Relaxed crystal structures

Na2ZrSe2 (P-3m1), relaxed in r2SCAN+rVV10:
{"group": "P-3m1", "cell": {"a": 3.792, "c": 10.34}, "sites": [["Zr", "1a", 0, 0, 0], ["Se", "2d", "1/3", "2/3", 0.1582], ["Na", "2d", "2/3", "1/3", 0.3442]]}

K4Zr3Se6 (R-3m), relaxed in r2SCAN+rVV10:
{"group": "R-3m", "cell": {"a": 3.899, "c": 81.193}, "sites": [["Zr", "3a", 0, 0, 0], ["Zr", "6c", 0, 0, 0.4277], ["Se", "6c", 0, 0, 0.3528], ["Se", "6c", 0, 0, 0.075], ["Se", "6c", 0, 0, 0.2195], ["K", "6c", 0, 0, 0.2861], ["K", "6c", 0, 0, 0.1412]]}

K6YZr4Se10 (R-3m), relaxed in r2SCAN+rVV10:
{"group": "R-3m", "cell": {"a": 3.954, "c": 126.769}, "sites": [["Y", "3a", 0, 0, 0], ["Zr", "6c", 0, 0, 0.2725], ["Zr", "6c", 0, 0, 0.4539], ["Se", "6c", 0, 0, 0.3202], ["Se", "6c", 0, 0, 0.0486], ["Se", "6c", 0, 0, 0.4064], ["Se", "6c", 0, 0, 0.225], ["Se", "6c", 0, 0, 0.1329], ["K", "6c", 0, 0, 0.3642], ["K", "6c", 0, 0, 0.0907], ["K", "6c", 0, 0, 0.1831]]}

In2ZrSe2 (P-3m1), relaxed in r2SCAN+rVV10:
{"group": "P-3m1", "cell": {"a": 3.633, "c": 11.153}, "sites": [["Zr", "1a", 0, 0, 0], ["Se", "2d", "1/3", "2/3", 0.1506], ["In", "2d", "2/3", "1/3", 0.3852]]}

K5YZr3Se8 (P3m1), relaxed in r2SCAN+rVV10:
{"group": "P3m1", "cell": {"a": 3.98, "c": 34.525}, "sites": [["K", "1a", 0, 0, 0], ["Se", "1b", "1/3", "2/3", 0.0644], ["Y", "1c", "2/3", "1/3", 0.1127], ["Se", "1a", 0, 0, 0.1602], ["K", "1b", "1/3", "2/3", 0.2257], ["Se", "1c", "2/3", "1/3", 0.2899], ["Zr", "1a", 0, 0, 0.3345], ["Se", "1b", "1/3", "2/3", 0.3792], ["K", "1c", "2/3", "1/3", 0.4438], ["Se", "1a", 0, 0, 0.5083], ["Zr", "1b", "1/3", "2/3", 0.553], ["Se", "1c", "2/3", "1/3", 0.5976], ["K", "1a", 0, 0, 0.6622], ["Se", "1b", "1/3", "2/3", 0.7268], ["Zr", "1c", "2/3", "1/3", 0.7713], ["Se", "1a", 0, 0, 0.8161], ["K", "1b", "1/3", "2/3", 0.8795]]}

K6YZr4Se10 (P-1), relaxed in r2SCAN+rVV10:
{"group": "P-1", "cell": {"a": 10.59, "b": 14.27, "c": 7.989, "alpha": 73.73, "beta": 84.53, "gamma": 87.24}, "sites": [["K", "1a", 0, 0, 0], ["K", "1g", 0, 0.5, 0.5], ["K", "2i", 0.8219, 0.045, 0.4909], ["K", "2i", 0.4596, 0.1368, 0.4976], ["K", "2i", 0.0873, 0.2312, 0.5166], ["K", "2i", 0.7279, 0.3264, 0.492], ["K", "2i", 0.3672, 0.4052, 0.502], ["Y", "2i", 0.9074, 0.2787, 0.0023], ["Zr", "2i", 0.6419, 0.084, 0.0036], ["Zr", "2i", 0.2812, 0.2032, 0.0088], ["Zr", "2i", 0.5164, 0.3603, 0.004], ["Zr", "2i", 0.2016, 0.4445, 0.0064], ["Se", "2i", 0.0689, 0.1382, 0.2168], ["Se", "2i", 0.672, 0.2112, 0.1992], ["Se", "2i", 0.9608, 0.404, 0.1991], ["Se", "2i", 0.588, 0.4799, 0.2069], ["Se", "2i", 0.2448, 0.5657, 0.2018], ["Se", "2i", 0.8603, 0.6614, 0.2089], ["Se", "2i", 0.5005, 0.7579, 0.2043], ["Se", "2i", 0.1626, 0.8383, 0.213], ["Se", "2i", 0.7502, 0.9314, 0.2043], ["Se", "2i", 0.4121, 0.035, 0.1975]]}

K6YZr4Se10 (R3m), relaxed in r2SCAN+rVV10:
{"group": "R3m", "cell": {"a": 3.96, "c": 126.551}, "sites": [["Zr", "3a", 0, 0, 0], ["Zr", "3a", 0, 0, 0.7265], ["Zr", "3a", 0, 0, 0.2735], ["Zr", "3a", 0, 0, 0.5471], ["Y", "3a", 0, 0, 0.4539], ["Se", "3a", 0, 0, 0.6789], ["Se", "3a", 0, 0, 0.0476], ["Se", "3a", 0, 0, 0.4054], ["Se", "3a", 0, 0, 0.7742], ["Se", "3a", 0, 0, 0.1338], ["Se", "3a", 0, 0, 0.3211], ["Se", "3a", 0, 0, 0.9524], ["Se", "3a", 0, 0, 0.5946], ["Se", "3a", 0, 0, 0.226], ["Se", "3a", 0, 0, 0.8681], ["K", "3a", 0, 0, 0.3633], ["K", "3a", 0, 0, 0.0897], ["K", "3a", 0, 0, 0.8181], ["K", "3a", 0, 0, 0.6368], ["K", "3a", 0, 0, 0.9103], ["K", "3a", 0, 0, 0.184]]}
